Relaxed structures: Fm-3m LiH(100) on P21/m Bi2In4S9(101)

10 cells of LiH(100) on 1 of Bi2In4S9(101), with [001] along [010]; the film is strained by +2.1% and −1.7% in the plane and +0.1% along its normal. The learned potential PET-MAD placed the film on the substrate, for up to three pairs of terminations. DFT then relaxed up to 6 Å on each side of the interface, with the rest of the substrate held and the rest of the film rigid, and the same atoms of each slab alone.

The interface (12 Bi, 90 H, 24 In, 90 Li and 54 S atoms), relaxed in r2SCAN+rVV10:
270
Lattice="3.9248 0 0 0 20.365 0 0 0 60.48" pbc="T T F"
Bi 1.002 9.015 7.916
S 2.965 10.296 9.011
S 2.941 0.693 9.434
S 2.94 14.178 9.523
S 1.013 7.141 9.569
S 0.971 17.403 9.669
In 0.978 19.785 10.237
Bi 0.978 12.884 10.841
In 2.932 16.349 10.938
S 0.979 3.593 11.083
In 2.959 8.151 11.182
In 2.94 2.071 11.734
S 0.992 9.54 12.002
S 0.979 14.905 12.403
S 0.98 0.344 12.548
S 2.948 6.341 12.895
S 2.944 12.096 12.941
S 2.943 17.48 13.2
In 0.981 4.58 13.421
S 2.944 3.056 14.174
In 0.981 18.754 14.206
In 0.981 10.615 14.298
Bi 2.944 14.169 14.481
In 2.944 7.15 15.335
S 2.944 9.582 15.584
S 2.944 20.077 15.592
S 0.981 12.778 15.737
S 0.981 5.741 15.884
S 0.981 17.09 16.25
Bi 0.981 1.898 16.548
Bi 2.944 18.334 17.59
S 2.944 3.141 17.887
S 2.944 14.491 18.254
S 2.944 7.454 18.401
S 0.981 0.154 18.546
S 0.981 10.65 18.554
In 0.981 13.081 18.803
Bi 0.981 6.063 19.657
In 2.944 9.617 19.84
In 2.944 1.478 19.932
S 0.981 17.175 19.964
In 2.944 15.572 20.711
S 0.981 2.764 20.895
S 0.981 8.127 21.218
S 0.981 13.865 21.261
S 2.944 19.988 21.727
S 2.944 5.36 21.771
S 2.944 10.723 22.094
In 0.981 18.281 22.277
S 2.944 16.677 23.024
In 0.981 3.871 23.148
In 0.981 12.01 23.056
Bi 2.944 7.425 23.332
In 2.944 0.406 24.186
S 2.944 2.838 24.434
S 2.944 13.333 24.442
S 0.981 6.034 24.587
S 0.981 19.362 24.734
S 0.981 10.347 25.101
Bi 0.981 15.519 25.398
Bi 2.944 11.59 26.441
S 2.944 16.762 26.738
S 2.944 7.747 27.105
S 2.944 0.71 27.252
S 0.981 3.906 27.405
S 0.981 13.776 27.397
In 0.981 6.337 27.653
Bi 0.981 19.684 28.507
In 2.944 2.873 28.691
S 0.981 10.431 28.815
In 2.944 15.099 28.783
In 2.944 8.891 29.572
S 0.981 16.297 29.872
S 0.982 1.342 30.089
S 0.981 7.167 30.079
S 2.943 13.154 30.505
S 2.944 18.894 30.632
S 2.943 3.978 30.9
In 0.981 11.41 31.239
In 0.98 5.348 31.789
S 2.943 9.902 31.929
In 0.981 17.513 32.09
Bi 2.944 0.59 32.17
In 2.943 14.065 32.812
S 2.94 6.297 33.33
S 2.944 16.44 33.42
S 0.981 19.63 33.54
S 0.983 2.923 33.667
S 0.981 12.809 33.655
Bi 2.943 4.198 34.812
Li 2.955 16.455 36.535
Li 0.993 14.39 36.744
H 2.956 14.417 36.736
H 0.993 16.492 36.716
Li 0.993 18.515 36.666
Li 2.956 0.141 36.828
H 0.993 4.353 36.822
Li 2.956 8.409 36.823
Li 0.994 10.44 36.826
H 2.956 10.367 36.836
Li 2.957 12.412 36.805
H 2.956 18.58 36.764
H 0.993 0.304 36.872
Li 0.992 2.208 36.915
H 2.955 2.421 36.868
H 0.994 8.302 36.871
H 0.994 12.387 36.926
H 2.956 6.234 36.989
Li 0.993 6.393 36.999
Li 2.959 4.36 37.384
Li 0.994 16.476 38.704
Li 2.956 18.461 38.743
Li 0.994 0.138 38.816
H 2.956 0.233 38.833
Li 2.957 10.433 38.829
Li 0.994 12.45 38.815
H 2.957 12.42 38.85
H 0.994 14.466 38.796
Li 2.957 14.477 38.76
H 2.956 16.491 38.787
H 0.994 18.534 38.789
Li 2.956 2.188 38.948
H 0.993 2.31 38.878
H 0.994 6.274 38.912
H 2.956 8.35 38.87
Li 0.994 8.43 38.858
H 0.994 10.374 38.854
Li 2.956 6.412 38.976
Li 0.995 4.283 39.084
H 2.956 4.281 39.082
Li 2.957 0.146 40.844
H 0.994 0.204 40.841
Li 0.995 10.427 40.848
Li 2.957 12.453 40.83
Li 0.995 14.476 40.816
H 2.957 14.462 40.831
H 0.994 16.495 40.83
Li 2.957 16.481 40.801
Li 0.994 18.487 40.81
H 2.957 18.53 40.828
Li 0.994 2.192 40.899
H 2.957 2.23 40.882
H 0.994 4.279 40.932
Li 2.957 4.276 40.949
H 2.957 6.33 40.895
Li 0.995 6.36 40.911
H 0.994 8.348 40.862
Li 2.957 8.404 40.872
H 2.957 10.385 40.857
H 0.994 12.425 40.85
Li 0.995 0.2 42.855
H 2.957 0.2 42.855
H 0.995 2.237 42.855
Li 2.957 2.237 42.855
Li 0.995 4.273 42.855
H 2.957 4.273 42.855
H 0.995 6.31 42.855
Li 2.957 6.31 42.855
Li 0.995 8.346 42.855
H 2.957 8.346 42.855
H 0.995 10.383 42.855
Li 2.957 10.383 42.855
Li 0.995 12.419 42.855
H 2.957 12.419 42.855
H 0.995 14.456 42.855
Li 2.957 14.456 42.855
Li 0.995 16.492 42.855
H 2.957 16.492 42.855
H 0.995 18.529 42.855
Li 2.957 18.529 42.855
H 0.995 0.2 44.852
Li 2.957 0.2 44.852
Li 0.995 2.237 44.852
H 2.957 2.237 44.852
H 0.995 4.273 44.852
Li 2.957 4.273 44.852
Li 0.995 6.31 44.852
H 2.957 6.31 44.852
H 0.995 8.346 44.852
Li 2.957 8.346 44.852
Li 0.995 10.383 44.852
H 2.957 10.383 44.852
H 0.995 12.419 44.852
Li 2.957 12.419 44.852
Li 0.995 14.456 44.852
H 2.957 14.456 44.852
H 0.995 16.492 44.852
Li 2.957 16.492 44.852
Li 0.995 18.529 44.852
H 2.957 18.529 44.852
Li 0.995 0.2 46.849
H 2.957 0.2 46.849
H 0.995 2.237 46.849
Li 2.957 2.237 46.849
Li 0.995 4.273 46.849
H 2.957 4.273 46.849
H 0.995 6.31 46.849
Li 2.957 6.31 46.849
Li 0.995 8.346 46.849
H 2.957 8.346 46.849
H 0.995 10.383 46.849
Li 2.957 10.383 46.849
Li 0.995 12.419 46.849
H 2.957 12.419 46.849
H 0.995 14.456 46.849
Li 2.957 14.456 46.849
Li 0.995 16.492 46.849
H 2.957 16.492 46.849
H 0.995 18.529 46.849
Li 2.957 18.529 46.849
H 0.995 0.2 48.847
Li 2.957 0.2 48.847
Li 0.995 2.237 48.847
H 2.957 2.237 48.847
H 0.995 4.273 48.847
Li 2.957 4.273 48.847
Li 0.995 6.31 48.847
H 2.957 6.31 48.847
H 0.995 8.346 48.847
Li 2.957 8.346 48.847
Li 0.995 10.383 48.847
H 2.957 10.383 48.847
H 0.995 12.419 48.847
Li 2.957 12.419 48.847
Li 0.995 14.456 48.847
H 2.957 14.456 48.847
H 0.995 16.492 48.847
Li 2.957 16.492 48.847
Li 0.995 18.529 48.847
H 2.957 18.529 48.847
Li 0.995 0.202 50.827
H 2.959 0.202 50.824
H 0.997 2.238 50.824
Li 2.957 2.239 50.827
Li 0.995 4.275 50.827
H 2.959 4.275 50.824
H 0.997 6.311 50.824
Li 2.957 6.311 50.827
Li 0.995 8.348 50.827
H 2.959 8.348 50.824
H 0.997 10.384 50.824
Li 2.957 10.384 50.827
Li 0.995 12.421 50.827
H 2.959 12.421 50.824
H 0.997 14.457 50.824
Li 2.957 14.457 50.827
Li 0.995 16.494 50.827
H 2.959 16.494 50.824
H 0.997 18.53 50.824
Li 2.957 18.53 50.827
Li 2.961 0.2 52.746
Li 0.998 2.237 52.746
Li 2.961 4.273 52.746
Li 0.998 6.31 52.746
Li 2.961 8.346 52.746
Li 0.998 10.383 52.746
Li 2.961 12.419 52.746
Li 0.998 14.456 52.746
Li 2.961 16.492 52.746
Li 0.998 18.529 52.746
H 0.998 0.201 52.81
H 2.961 2.237 52.81
H 0.998 4.274 52.81
H 2.961 6.311 52.81
H 0.998 8.347 52.81
H 2.961 10.383 52.81
H 0.998 12.42 52.81
H 2.961 14.456 52.81
H 0.998 16.493 52.81
H 2.961 18.529 52.81

The strained slab of Fm-3m LiH(100) alone (90 H and 90 Li atoms), relaxed in r2SCAN+rVV10:
180
Lattice="3.9248 0 0 0 20.365 0 0 0 30.24" pbc="T T F"
H 1.001 0.159 7.15
Li 2.964 0.159 7.201
Li 1.001 2.196 7.201
H 2.963 2.195 7.151
H 1.001 4.233 7.153
Li 2.964 4.234 7.204
Li 1.001 6.267 7.203
H 2.963 6.268 7.153
H 1.001 8.303 7.152
Li 2.963 8.304 7.202
Li 1.001 10.34 7.202
H 2.963 10.34 7.151
H 1.001 12.376 7.151
Li 2.963 12.376 7.201
Li 1.001 14.413 7.201
H 2.963 14.414 7.152
H 1.001 16.449 7.152
Li 2.964 16.45 7.202
Li 1.001 18.486 7.201
H 2.964 18.486 7.151
Li 1 0.158 9.141
H 2.963 0.159 9.147
H 1 2.195 9.147
Li 2.962 2.193 9.141
Li 1 4.23 9.142
H 2.963 4.232 9.148
H 1 6.269 9.148
Li 2.962 6.269 9.143
Li 1 8.304 9.142
H 2.963 8.304 9.147
H 1 10.34 9.147
Li 2.962 10.34 9.142
Li 1 12.377 9.142
H 2.963 12.377 9.147
H 1 14.414 9.147
Li 2.962 14.414 9.141
Li 1 16.45 9.141
H 2.963 16.45 9.147
H 1 18.486 9.147
Li 2.963 18.486 9.141
H 1 0.158 11.13
Li 2.962 0.157 11.129
Li 0.999 2.194 11.129
H 2.962 2.194 11.13
H 1 4.231 11.13
Li 2.962 4.23 11.128
Li 0.999 6.267 11.129
H 2.962 6.268 11.13
H 1 8.304 11.13
Li 2.962 8.304 11.129
Li 0.999 10.34 11.129
H 2.962 10.34 11.13
H 1 12.377 11.13
Li 2.962 12.377 11.129
Li 0.999 14.414 11.129
H 2.962 14.414 11.13
H 1 16.45 11.13
Li 2.962 16.449 11.129
Li 0.999 18.486 11.129
H 2.962 18.486 11.13
Li 0.999 0.157 13.109
H 2.961 0.157 13.109
H 0.999 2.194 13.109
Li 2.961 2.194 13.109
Li 0.999 4.23 13.109
H 2.961 4.23 13.109
H 0.999 6.267 13.109
Li 2.961 6.267 13.109
Li 0.999 8.303 13.109
H 2.961 8.303 13.109
H 0.999 10.34 13.109
Li 2.961 10.34 13.109
Li 0.999 12.376 13.109
H 2.961 12.376 13.109
H 0.999 14.413 13.109
Li 2.961 14.413 13.109
Li 0.999 16.449 13.109
H 2.961 16.449 13.109
H 0.999 18.486 13.109
Li 2.961 18.486 13.109
H 0.999 0.157 15.106
Li 2.961 0.157 15.106
Li 0.999 2.194 15.106
H 2.961 2.194 15.106
H 0.999 4.23 15.106
Li 2.961 4.23 15.106
Li 0.999 6.267 15.106
H 2.961 6.267 15.106
H 0.999 8.303 15.106
Li 2.961 8.303 15.106
Li 0.999 10.34 15.106
H 2.961 10.34 15.106
H 0.999 12.376 15.106
Li 2.961 12.376 15.106
Li 0.999 14.413 15.106
H 2.961 14.413 15.106
H 0.999 16.449 15.106
Li 2.961 16.449 15.106
Li 0.999 18.486 15.106
H 2.961 18.486 15.106
Li 0.999 0.157 17.104
H 2.961 0.157 17.104
H 0.999 2.194 17.104
Li 2.961 2.194 17.104
Li 0.999 4.23 17.104
H 2.961 4.23 17.104
H 0.999 6.267 17.104
Li 2.961 6.267 17.104
Li 0.999 8.303 17.104
H 2.961 8.303 17.104
H 0.999 10.34 17.104
Li 2.961 10.34 17.104
Li 0.999 12.376 17.104
H 2.961 12.376 17.104
H 0.999 14.413 17.104
Li 2.961 14.413 17.104
Li 0.999 16.449 17.104
H 2.961 16.449 17.104
H 0.999 18.486 17.104
Li 2.961 18.486 17.104
H 0.999 0.157 19.101
Li 2.961 0.157 19.101
Li 0.999 2.194 19.101
H 2.961 2.194 19.101
H 0.999 4.23 19.101
Li 2.961 4.23 19.101
Li 0.999 6.267 19.101
H 2.961 6.267 19.101
H 0.999 8.303 19.101
Li 2.961 8.303 19.101
Li 0.999 10.34 19.101
H 2.961 10.34 19.101
H 0.999 12.376 19.101
Li 2.961 12.376 19.101
Li 0.999 14.413 19.101
H 2.961 14.413 19.101
H 0.999 16.449 19.101
Li 2.961 16.449 19.101
Li 0.999 18.486 19.101
H 2.961 18.486 19.101
Li 0.999 0.159 21.081
H 2.963 0.159 21.078
H 1.001 2.196 21.078
Li 2.961 2.196 21.081
Li 0.999 4.232 21.081
H 2.963 4.232 21.078
H 1.001 6.269 21.078
Li 2.961 6.269 21.081
Li 0.999 8.305 21.081
H 2.963 8.305 21.078
H 1.001 10.341 21.078
Li 2.961 10.342 21.081
Li 0.999 12.378 21.081
H 2.963 12.378 21.078
H 1.001 14.415 21.078
Li 2.961 14.415 21.081
Li 0.999 16.451 21.081
H 2.963 16.451 21.078
H 1.001 18.488 21.078
Li 2.961 18.488 21.081
Li 2.964 0.157 23.001
Li 1.002 2.194 23.001
Li 2.964 4.23 23.001
Li 1.002 6.267 23.001
Li 2.964 8.303 23.001
Li 1.002 10.34 23.001
Li 2.964 12.376 23.001
Li 1.002 14.413 23.001
Li 2.964 16.449 23.001
Li 1.002 18.486 23.001
H 1.002 0.158 23.064
H 2.965 2.195 23.064
H 1.002 4.231 23.064
H 2.965 6.268 23.064
H 1.002 8.304 23.064
H 2.965 10.341 23.064
H 1.002 12.377 23.064
H 2.965 14.414 23.064
H 1.002 16.45 23.064
H 2.965 18.487 23.064
